Relaxed structures: R-3c LaAlO3(10-14) on Fm-3m K2O(110)

2 cells of LaAlO3(10-14) on 3 of K2O(110), with [20-2-1] along [1-1-2]; the film is strained by +2.6% and +2.5% in the plane and −1.1% along its normal. The learned potential PET-MAD placed the film on the substrate, for up to three pairs of terminations. DFT then relaxed up to 6 Å on each side of the interface, with the rest of the substrate held and the rest of the film rigid, and the same atoms of each slab alone.

The strained slab of R-3c LaAlO3(10-14) alone (28 Al, 28 La and 84 O atoms), relaxed in r2SCAN+rVV10:
140
Lattice="4.477 6.3315 0 -8.9541 6.3315 0 0 0 32" pbc="T T F"
O -2.048 5.481 7.073
O 1.872 7.456 7.073
O -6.526 8.647 7.073
O -2.604 10.621 7.073
La -2.37 3.281 7.995
La -6.847 6.446 7.995
La -0.094 6.42 7.995
La -4.572 9.586 7.995
O -0.04 1.639 8.058
Al 1.209 3.149 8.136
O -4.516 4.804 8.059
O 2.057 4.904 8.062
Al -3.268 6.315 8.137
Al 3.067 6.587 8.137
O -2.421 8.07 8.062
Al -1.41 9.753 8.137
O -0.236 4.069 9.127
O -4.714 7.234 9.127
O -0.061 8.697 9.125
O -4.538 11.864 9.125
O -2.42 5.807 9.62
O 2.306 7.219 9.62
O -6.898 8.972 9.62
O -2.171 10.385 9.62
La -0.097 1.704 10.717
O -2.458 3.366 10.686
La -4.574 4.87 10.717
Al -1.243 4.887 10.707
La 2.135 4.872 10.716
O 0.014 6.366 10.68
O -6.935 6.531 10.687
La -2.341 8.039 10.716
Al 1.041 8.019 10.707
Al -5.72 8.053 10.707
O -4.464 9.532 10.679
Al -3.436 11.185 10.707
O -0.122 3.965 11.968
O -4.599 7.131 11.968
O -0.205 8.765 11.965
O -4.682 11.931 11.965
O -2.215 5.729 12.098
O 2.153 7.378 12.1
O -6.692 8.895 12.098
O -2.325 10.543 12.1
O 0.039 1.606 13.352
La -2.34 3.29 13.359
Al 1.02 3.29 13.358
O -4.438 4.771 13.352
O 2.001 4.973 13.361
La -6.817 6.456 13.359
Al -3.457 6.456 13.358
La -0.098 6.456 13.359
Al 3.259 6.455 13.358
O -2.476 8.139 13.361
La -4.574 9.621 13.359
Al -1.218 9.62 13.358
O -2.2 5.706 14.588
O 2.139 7.4 14.592
O -6.677 8.872 14.588
O -2.338 10.566 14.592
O -0.099 3.922 14.768
O -4.577 7.088 14.768
O -0.24 8.779 14.765
O -4.717 11.945 14.765
La -0.102 1.701 16
O -2.48 3.384 16.003
La -4.579 4.867 16
Al -1.222 4.866 16
La 2.133 4.867 16.001
O 0.035 6.348 15.994
O -6.957 6.55 16.003
Al -5.7 8.031 16
La -2.344 8.033 16.001
Al 1.016 8.033 16
O -4.442 9.514 15.994
Al -3.462 11.198 16
O -2.342 5.811 17.234
O 2.273 7.283 17.23
O -6.819 8.977 17.234
O -2.204 10.448 17.23
O -0.244 4.024 17.407
O -4.721 7.19 17.407
O -0.104 8.665 17.41
O -4.581 11.831 17.41
O 0.03 1.594 18.636
La -2.348 3.278 18.643
Al 1.011 3.278 18.641
O -4.447 4.76 18.636
O 1.993 4.961 18.645
La -6.826 6.444 18.643
Al -3.466 6.444 18.641
La -0.106 6.444 18.642
Al 3.25 6.442 18.641
O -2.484 8.127 18.645
La -4.583 9.609 18.642
Al -1.227 9.608 18.641
O -0.229 4.011 19.892
O -4.706 7.176 19.892
O -0.115 8.688 19.892
O -4.592 11.853 19.892
O -2.322 5.768 20.02
O 2.237 7.299 20.021
O -6.8 8.933 20.02
O -2.24 10.465 20.021
La -0.106 1.69 21.279
O -2.459 3.367 21.305
Al -1.205 4.847 21.287
La -4.583 4.856 21.279
La 2.127 4.861 21.279
O 0.017 6.364 21.298
O -6.936 6.533 21.305
Al -5.682 8.012 21.287
La -2.35 8.026 21.279
Al 0.995 8.041 21.288
O -4.46 9.529 21.298
Al -3.482 11.207 21.288
O -0.032 3.92 22.373
O -4.509 7.085 22.373
O -0.271 8.832 22.375
O -4.748 11.998 22.375
O -2.203 5.67 22.86
O 2.104 7.369 22.856
O -6.68 8.836 22.86
O -2.373 10.535 22.856
O -0.009 1.65 23.933
Al 0.828 3.412 23.855
O -4.486 4.816 23.933
O 2.061 4.937 23.936
Al 3.443 6.31 23.856
Al -3.649 6.577 23.855
O -2.416 8.103 23.936
Al -1.034 9.476 23.856
La -2.349 3.317 23.99
La -0.066 6.449 23.991
La -6.826 6.482 23.99
La -4.543 9.615 23.991
O -0.402 4.246 24.921
O -4.879 7.412 24.921
O 0.164 8.597 24.923
O -4.314 11.763 24.923
